Relaxed crystal structures

Zr2WN4 (P63/mmc), relaxed in r2SCAN:
{"group": "P6_3/mmc", "cell": {"a": 3.364, "c": 17.651}, "sites": [["Zr", "4f", "1/3", "2/3", 0.5802], ["W", "2c", "1/3", "2/3", 0.25], ["N", "2a", 0, 0, 0], ["N", "2d", "1/3", "2/3", 0.75], ["N", "4f", "1/3", "2/3", 0.1296]]}

Zr2WN4 (Cmmm), relaxed in r2SCAN:
{"group": "Cmmm", "cell": {"a": 6.478, "b": 8.795, "c": 3.117}, "sites": [["Zr", "4e", 0.25, 0.25, 0], ["W", "2c", 0.5, 0, 0.5], ["N", "4g", 0.2902, 0, 0], ["N", "4j", 0, 0.2577, 0.5]]}

Zr2WN4 (C2/m), relaxed in r2SCAN:
{"group": "C2/m", "cell": {"a": 10.505, "b": 3.147, "c": 10.731, "beta": 101.06}, "sites": [["W", "4i", 0.2659, 0, 0.1034], ["Zr", "4i", 0.7909, 0, 0.3846], ["Zr", "4i", 0.0278, 0, 0.2321], ["N", "4i", 0.8765, 0, 0.06], ["N", "4i", 0.6587, 0, 0.184], ["N", "4i", 0.4001, 0, 0.2938], ["N", "4i", 0.1614, 0, 0.4145]]}

Zr2WN4 (Fd-3m), relaxed in r2SCAN:
{"group": "Fd-3m", "origin": 2, "cell": {"a": 8.942}, "sites": [["W", "8a", 0.125, 0.125, 0.125], ["Zr", "16d", 0.5, 0.5, 0.5], ["N", "32e", 0.2473, 0.2473, 0.2473]]}

Zr2WN4 (Cm), relaxed in r2SCAN:
{"group": "Cm", "cell": {"a": 10.246, "b": 9.476, "c": 5.646, "beta": 106.4}, "sites": [["W", "4b", 0.8875, 0.1478, 0.137], ["W", "2a", 0.1107, 0, 0.3772], ["Zr", "2a", 0.8684, 0.5, 0.1554], ["Zr", "4b", 0.1646, 0.3317, 0.4206], ["Zr", "4b", 0.1026, 0.1637, 0.8719], ["Zr", "2a", 0.0915, 0.5, 0.8599], ["N", "2a", -0.0197, 0, 0.9749], ["N", "4b", 0.9974, 0.3244, 0.0421], ["N", "2a", 0.7644, 0, 0.2583], ["N", "4b", 0.7476, 0.339, 0.255], ["N", "4b", 0.015, 0.1664, 0.4788], ["N", "2a", 0.0339, 0.5, 0.4857], ["N", "2a", 0.2291, 0, 0.7838], ["N", "4b", 0.231, 0.3358, 0.812]]}

Zr2WN4 (C2/m), relaxed in r2SCAN:
{"group": "C2/m", "cell": {"a": 9.997, "b": 3.169, "c": 5.64, "beta": 106.2}, "sites": [["W", "2a", 0, 0, 0], ["Zr", "4i", 0.7814, 0, 0.2719], ["N", "4i", 0.6172, 0, 0.8904], ["N", "4i", 0.1381, 0, 0.3352]]}

Zr2WN4 (Pmmn), relaxed in r2SCAN:
{"group": "Pmmn", "origin": 2, "cell": {"a": 3.112, "b": 16.307, "c": 10.247}, "sites": [["W", "2b", 0.75, 0.25, 0.6261], ["W", "2a", 0.25, 0.25, 0.8661], ["W", "2b", 0.75, 0.25, 0.1128], ["Zr", "4e", 0.75, 0.0978, 0.2947], ["Zr", "4e", 0.25, 0.081, 0.5729], ["Zr", "4e", 0.25, 0.0825, 0.004], ["N", "4e", 0.25, 0.1719, 0.1891], ["N", "4e", 0.75, 0.1578, 0.4853], ["N", "4e", 0.25, 0.1761, 0.7089], ["N", "4e", 0.75, 0.1743, 0.9458], ["N", "4e", 0.25, 0.0153, 0.3753], ["N", "4e", 0.25, -0.0234, 0.8902]]}

Zr2WN4 (P63/m), relaxed in r2SCAN:
{"group": "P6_3/m", "cell": {"a": 5.299, "c": 21.091}, "sites": [["W", "6h", 0.338, 0.0072, 0.25], ["Zr", "4e", 0, 0, 0.1072], ["Zr", "4f", "1/3", "2/3", 0.1264], ["Zr", "4f", "1/3", "2/3", -0.0207], ["N", "12i", 0.3243, -0.031, 0.0618], ["N", "12i", 0.319, 0.3266, 0.1908]]}

Zr2WN4 (P21/m), relaxed in r2SCAN:
{"group": "P2_1/m", "cell": {"a": 10.413, "b": 3.15, "c": 5.445, "beta": 101.24}, "sites": [["W", "2e", 1.0007, 0.25, 0.7061], ["Zr", "2e", 0.527, 0.25, 0.2669], ["Zr", "2e", 0.7551, 0.25, -0.0404], ["N", "2e", 0.8815, 0.25, 0.3487], ["N", "2e", 0.1064, 0.25, 0.122], ["N", "2e", 0.3684, 0.25, 0.9064], ["N", "2e", 0.6004, 0.25, 0.6486]]}

Zr2WN4 (P-3c1), relaxed in r2SCAN:
{"group": "P-3c1", "cell": {"a": 5.295, "c": 21.094}, "sites": [["W", "6f", 0.3344, 0, 0.25], ["Zr", "4c", 0, 0, 0.1075], ["Zr", "4d", "1/3", "2/3", 0.1262], ["Zr", "4d", "1/3", "2/3", -0.0208], ["N", "12g", 0.3238, -0.0313, 0.0618], ["N", "12g", 0.3227, 0.3256, 0.1907]]}

Zr2WN4 (P-1), relaxed in HSE06:
{"group": "P-1", "cell": {"a": 5.49, "b": 6.265, "c": 10.827, "alpha": 89.85, "beta": 77.3, "gamma": 73.14}, "sites": [["Zr", "2i", 0.0304, 0.4884, 0.2692], ["Zr", "2i", 0.038, 0.9931, 0.266], ["Zr", "2i", 0.4265, 0.3935, 0.8889], ["Zr", "2i", 0.4319, 0.8932, 0.8813], ["W", "2i", 0.4888, 0.8467, 0.3904], ["W", "2i", 0.4966, 0.5927, 0.609], ["N", "2i", 0.2162, 0.693, 0.7969], ["N", "2i", 0.2258, 0.1963, 0.7903], ["N", "2i", 0.2417, 0.4341, 0.5548], ["N", "2i", 0.2822, 0.6803, 0.3148], ["N", "2i", 0.2887, 0.9273, 0.5604], ["N", "2i", 0.295, 0.17, 0.3169], ["N", "2i", 0.3137, 0.922, 0.0839], ["N", "2i", 0.3202, 0.4215, 0.0862]]}

Zr2WN4 (P63/m), relaxed in HSE06:
{"group": "P6_3/m", "cell": {"a": 5.276, "c": 20.999}, "sites": [["W", "6h", 0.3378, 0.0068, 0.25], ["Zr", "4e", 0, 0, 0.107], ["Zr", "4f", "1/3", "2/3", 0.1264], ["Zr", "4f", "1/3", "2/3", -0.0207], ["N", "12i", 0.3241, -0.0315, 0.0618], ["N", "12i", 0.3195, 0.3268, 0.1909]]}

Zr2WN4 (P21), relaxed in r2SCAN:
{"group": "P2_1", "cell": {"a": 8.303, "b": 5.162, "c": 12.008, "beta": 92.35}, "sites": [["Zr", "2a", 0.0383, -0.0085, 0.0986], ["Zr", "2a", 0.0955, 0.5, 0.2714], ["Zr", "2a", 0.1377, 0.0309, 0.4524], ["Zr", "2a", 0.2142, 0.3903, 0.6942], ["Zr", "2a", 0.2626, 0.8953, 0.8411], ["Zr", "2a", 0.3655, 0.5749, 0.0712], ["W", "2a", 0.4127, 0.0971, 0.2075], ["W", "2a", 0.4505, 0.5921, 0.3234], ["W", "2a", 0.4903, 0.0947, 0.4414], ["N", "2a", 0.0187, 0.2089, 0.5846], ["N", "2a", 0.0594, 0.6844, 0.7312], ["N", "2a", 0.0912, 0.1907, 0.8218], ["N", "2a", 0.1421, 0.7301, 0.9775], ["N", "2a", 0.2146, 0.2701, 0.1266], ["N", "2a", 0.2659, 0.7818, 0.2177], ["N", "2a", 0.3008, 0.2579, 0.3474], ["N", "2a", 0.3354, 0.7717, 0.4573], ["N", "2a", 0.3671, 0.2504, 0.5694], ["N", "2a", 0.3972, 0.7481, 0.6963], ["N", "2a", 0.428, 0.2544, 0.8092], ["N", "2a", 0.4759, 0.7436, 0.9256]]}
